Relaxed structures from a DFT study of Si on Zr's site in ZrO2 (P21/c)

They can include metastable forms, forms that only their symmetry keeps from distorting, and reference structures, such as a clean host or a free molecule. Many lattices were held, and may come from another functional. Learned potentials proposed many of the starting structures, and made any amorphous part.

A supercell with the defect (48 O, 1 Si and 23 Zr atoms), relaxed in r2SCAN:
72
Lattice="-6.0151 5.2249 5.2704 -6.0151 -5.2249 5.2704 3.43 0 10.5114" pbc="T T T"
Si -2.234 -0.621 3.322
O -3.229 0.713 3.393
Zr -4.701 -2.849 4.134
Zr -4.591 2.347 4.175
O -2.866 -1.679 4.399
O -1.046 1.319 5.249
O -5.77 -1.279 5.389
O -5.771 3.917 5.469
O -0.502 -1.42 5.598
O -3.881 -3.501 5.993
O -3.891 1.689 6.023
Zr -2.154 -2.36 6.393
Zr -2.155 2.787 6.369
Zr -5.095 -4.926 6.796
Zr -5.111 0.224 6.82
Zr 0.011 0.215 6.77
O -3.415 -0.898 7.095
O -6.564 -3.739 7.689
O -1.547 1.339 7.815
O -6.66 1.44 7.778
O -6.222 -1.257 8.039
O -1.106 -1.33 8.072
O -6.657 4.098 8.241
O -4.311 -4.307 8.662
O -9.474 0.934 8.665
O -4.364 0.949 8.683
O 0.823 0.907 8.671
Zr -7.775 -0.206 9.015
Zr -2.696 -0.22 9.01
Zr 2.526 -0.234 8.986
Zr -5.608 -2.885 9.43
Zr -5.602 2.472 9.481
O -8.962 -1.733 9.719
O -3.875 -1.714 9.737
O -3.864 3.543 9.756
O -7.115 1.269 10.409
O -1.986 1.272 10.407
O -1.521 -1.277 10.637
O -6.65 -1.256 10.654
O -4.71 -3.585 11.292
O -4.731 1.673 11.293
O 0.384 1.675 11.306
Zr -3.089 -2.418 11.605
Zr -3.07 2.846 11.642
Zr -5.964 0.217 12.037
Zr -0.899 0.224 11.966
O 0.689 -1.092 12.321
O -9.46 -0.941 12.394
O -4.255 -0.908 12.363
O -4.232 4.32 12.384
O -2.377 -3.892 13.022
O -7.533 1.343 13.026
O -2.285 1.336 13.064
O -7.066 -1.343 13.28
O -1.927 -1.341 13.28
O -1.895 3.866 13.319
O -5.172 0.93 13.911
Zr -8.658 -0.236 14.252
Zr -3.502 -0.242 14.26
Zr -6.406 -2.851 14.679
Zr -6.422 2.38 14.664
O -4.703 -1.709 14.982
O -4.706 3.521 14.996
O -2.805 -3.961 15.616
O -7.963 1.261 15.655
O -2.807 1.262 15.652
O -7.517 -1.29 15.92
O -5.602 1.636 16.512
Zr -3.921 2.769 16.824
Zr -3.917 -2.37 16.894
Zr -6.839 0.206 17.305
O -5.131 -0.903 17.629

A supercell with the defect (48 O, 1 Si and 23 Zr atoms), relaxed in HSE06:
72
Lattice="-6.0151 5.2249 5.2704 -6.0151 -5.2249 5.2704 3.43 0 10.5114" pbc="T T T"
Si -2.256 -0.646 3.318
O -3.221 0.704 3.374
Zr -4.7 -2.856 4.129
Zr -4.599 2.355 4.186
O -2.881 -1.68 4.415
O -1.023 1.345 5.265
O -5.784 -1.278 5.397
O -5.782 3.914 5.475
O -0.509 -1.422 5.607
O -3.869 -3.514 5.976
O -3.882 1.676 6.008
Zr -2.154 -2.358 6.397
Zr -2.157 2.789 6.371
Zr -5.082 -4.916 6.79
Zr -5.106 0.229 6.827
Zr 0.021 0.22 6.769
O -3.421 -0.911 7.111
O -6.527 -3.717 7.675
O -1.534 1.336 7.815
O -6.644 1.445 7.774
O -6.234 -1.243 8.048
O -1.117 -1.332 8.079
O -6.684 4.094 8.241
O -4.298 -4.293 8.645
O -9.465 0.947 8.645
O 0.837 0.928 8.647
O -4.35 0.963 8.667
Zr -7.782 -0.211 9.019
Zr -2.695 -0.218 9.007
Zr 2.521 -0.237 8.982
Zr -5.596 -2.882 9.433
Zr -5.601 2.467 9.49
O -8.974 -1.722 9.739
O -3.886 -1.693 9.756
O -3.875 3.557 9.774
O -7.105 1.27 10.404
O -1.97 1.273 10.405
O -1.535 -1.275 10.644
O -6.665 -1.249 10.662
O -4.686 -3.607 11.268
O -4.722 1.656 11.274
O 0.4 1.654 11.287
Zr -3.092 -2.415 11.602
Zr -3.075 2.846 11.639
Zr -5.96 0.218 12.039
Zr -0.893 0.224 11.968
O 0.655 -1.135 12.332
O -9.468 -0.95 12.413
O -4.27 -0.928 12.384
O -4.243 4.3 12.402
O -2.363 -3.894 13.011
O -7.519 1.343 13.02
O -2.268 1.339 13.061
O -7.079 -1.344 13.289
O -1.946 -1.342 13.289
O -1.91 3.869 13.326
O -5.157 0.95 13.888
Zr -8.666 -0.238 14.252
Zr -3.508 -0.244 14.259
Zr -6.4 -2.854 14.684
Zr -6.415 2.377 14.663
O -4.717 -1.687 15.005
O -4.716 3.539 15.015
O -2.79 -3.964 15.604
O -7.947 1.263 15.646
O -2.799 1.265 15.648
O -7.53 -1.292 15.93
O -5.585 1.61 16.489
Zr -3.927 2.766 16.823
Zr -3.919 -2.363 16.895
Zr -6.833 0.208 17.303
O -5.145 -0.925 17.653

A supercell with the defect (48 O, 1 Si and 23 Zr atoms), relaxed in PBEsol:
72
Lattice="-6.0151 5.2249 5.2704 -6.0151 -5.2249 5.2704 3.43 0 10.5114" pbc="T T T"
Si -2.231 -0.613 3.321
O -3.252 0.722 3.391
Zr -4.704 -2.855 4.133
Zr -4.596 2.344 4.178
O -2.872 -1.682 4.402
O -1.043 1.322 5.251
O -5.774 -1.278 5.389
O -5.771 3.919 5.464
O -0.501 -1.415 5.595
O -3.878 -3.498 5.99
O -3.888 1.691 6.026
Zr -2.148 -2.354 6.392
Zr -2.15 2.794 6.37
Zr -5.089 -4.92 6.793
Zr -5.112 0.23 6.82
Zr 0.012 0.221 6.772
O -3.415 -0.899 7.097
O -6.565 -3.746 7.691
O -1.543 1.338 7.815
O -6.657 1.433 7.778
O -6.224 -1.264 8.037
O -1.106 -1.333 8.07
O -6.649 4.077 8.23
O -4.307 -4.305 8.659
O -9.473 0.932 8.664
O -4.361 0.945 8.683
O 0.827 0.906 8.67
Zr -7.774 -0.214 9.014
Zr -2.694 -0.228 9.008
Zr 2.529 -0.243 8.986
Zr -5.605 -2.889 9.43
Zr -5.601 2.46 9.484
O -8.964 -1.733 9.723
O -3.878 -1.713 9.74
O -3.864 3.54 9.758
O -7.113 1.267 10.411
O -1.987 1.272 10.404
O -1.524 -1.275 10.634
O -6.65 -1.254 10.652
O -4.706 -3.586 11.289
O -4.73 1.674 11.296
O 0.381 1.68 11.305
Zr -3.087 -2.411 11.605
Zr -3.066 2.854 11.641
Zr -5.966 0.223 12.039
Zr -0.907 0.232 11.964
O 0.691 -1.075 12.305
O -9.457 -0.938 12.395
O -4.258 -0.909 12.366
O -4.233 4.321 12.384
O -2.375 -3.891 13.022
O -7.53 1.344 13.027
O -2.292 1.34 13.064
O -7.067 -1.345 13.28
O -1.929 -1.343 13.277
O -1.896 3.866 13.316
O -5.172 0.924 13.914
Zr -8.657 -0.243 14.251
Zr -3.5 -0.248 14.26
Zr -6.407 -2.858 14.681
Zr -6.423 2.372 14.665
O -4.703 -1.711 14.984
O -4.704 3.514 14.994
O -2.802 -3.963 15.617
O -7.961 1.26 15.656
O -2.804 1.261 15.654
O -7.518 -1.288 15.919
O -5.601 1.642 16.516
Zr -3.917 2.776 16.826
Zr -3.915 -2.365 16.893
Zr -6.84 0.214 17.305
O -5.133 -0.903 17.632

A supercell with the defect (48 O, 1 Si and 23 Zr atoms), relaxed in RPBE:
72
Lattice="-6.0151 5.2249 5.2704 -6.0151 -5.2249 5.2704 3.43 0 10.5114" pbc="T T T"
Si -2.197 -0.571 3.325
O -3.256 0.735 3.414
Zr -4.694 -2.845 4.134
Zr -4.593 2.343 4.174
O -2.849 -1.673 4.375
O -1.073 1.279 5.225
O -5.759 -1.279 5.384
O -5.76 3.92 5.464
O -0.494 -1.416 5.589
O -3.89 -3.485 6.01
O -3.903 1.705 6.044
Zr -2.151 -2.354 6.389
Zr -2.153 2.788 6.365
Zr -5.102 -4.931 6.795
Zr -5.116 0.224 6.815
Zr 0.006 0.212 6.771
O -3.405 -0.883 7.075
O -6.618 -3.778 7.705
O -1.557 1.341 7.812
O -6.672 1.432 7.78
O -6.212 -1.283 8.03
O -1.095 -1.332 8.067
O -6.614 4.086 8.236
O -4.326 -4.323 8.675
O -9.482 0.916 8.687
O -4.379 0.927 8.702
O 0.808 0.879 8.699
Zr -7.77 -0.213 9.009
Zr -2.699 -0.228 9.01
Zr 2.531 -0.237 8.987
Zr -5.622 -2.901 9.428
Zr -5.605 2.466 9.476
O -8.95 -1.747 9.696
O -3.866 -1.738 9.714
O -3.854 3.523 9.731
O -7.125 1.26 10.412
O -2.003 1.27 10.406
O -6.636 -1.265 10.648
O -1.509 -1.275 10.633
O -4.739 -3.556 11.319
O -4.741 1.689 11.319
O 0.361 1.706 11.327
Zr -3.088 -2.414 11.603
Zr -3.067 2.851 11.64
Zr -5.967 0.218 12.037
Zr -0.91 0.233 11.969
O 0.743 -1.01 12.289
O -4.238 -0.886 12.34
O -9.449 -0.93 12.37
O -4.216 4.345 12.359
O -2.388 -3.885 13.028
O -7.545 1.346 13.028
O -2.31 1.342 13.068
O -7.055 -1.346 13.273
O -1.906 -1.339 13.272
O -1.88 3.867 13.313
O -5.192 0.9 13.941
Zr -8.654 -0.241 14.246
Zr -3.498 -0.245 14.26
Zr -6.408 -2.855 14.678
Zr -6.425 2.377 14.665
O -4.685 -1.737 14.955
O -4.686 3.491 14.967
O -2.813 -3.961 15.624
O -7.979 1.257 15.659
O -2.819 1.257 15.657
O -7.505 -1.286 15.912
O -5.625 1.678 16.548
Zr -3.917 2.779 16.831
Zr -3.917 -2.376 16.892
Zr -6.845 0.21 17.305
O -5.113 -0.875 17.598
